Relaxed surfaces of ZrSi (Cmcm)

Miller indices refer to the conventional cell with roughly a = 3.8 Å, b = 9.9 Å, c = 3.7 Å. A slab's termination, or an adsorbate's site, needn't be the most stable one. Unless it was free, the lattice is the bulk crystal's, which may come from another functional.

A (111) slab with H added as an adsorbate (HSi6Zr6), relaxed in RPBE with the first 6 atoms held:
13
Lattice="5.3528 0 0 1.3471 5.1927 0 0 0 21.0695" pbc="T T F"
Si 5.45 0.622 6.193
Zr 1.338 3.129 6.542
Si 3.97 2.448 6.895
Zr 2.678 0.011 7.019
Si 5.385 3.413 8.847
Zr 5.36 0.659 9.029
Zr 2.656 2.753 9.542
Si 2.604 0.01 9.704
Si 3.986 0.935 11.6
Zr 5.395 3.375 11.573
Zr 1.317 0.339 12.026
Si 2.662 2.828 12.374
H 5.402 1.727 12.761

A (111) slab with H added as an adsorbate (HSi6Zr6), relaxed in RPBE with the first 6 atoms held:
13
Lattice="5.3528 0 0 1.3471 5.1927 0 0 0 21.0695" pbc="T T F"
Si 5.45 0.622 6.193
Zr 1.338 3.129 6.542
Si 3.97 2.448 6.895
Zr 2.678 0.011 7.019
Si 5.385 3.413 8.847
Zr 5.36 0.659 9.029
Zr 2.66 2.764 9.538
Si 2.615 0.019 9.702
Si 3.996 0.972 11.636
Zr 5.376 3.418 11.566
Zr 1.306 0.342 12.001
Si 2.665 2.883 12.353
H 1.136 2.185 12.924

A (111) slab with H added as an adsorbate (HSi6Zr6), relaxed in RPBE with the first 6 atoms held:
13
Lattice="5.3528 0 0 1.3471 5.1927 0 0 0 21.0695" pbc="T T F"
Si 5.45 0.622 6.193
Zr 1.338 3.129 6.542
Si 3.97 2.448 6.895
Zr 2.678 0.011 7.019
Si 5.385 3.413 8.847
Zr 5.36 0.659 9.029
Zr 2.673 2.765 9.532
Si 2.609 0.023 9.71
Si 4.059 0.989 11.635
Zr 5.31 3.447 11.561
Zr 1.337 0.21 12.033
Si 2.42 2.708 12.322
H 3.713 3.804 12.932
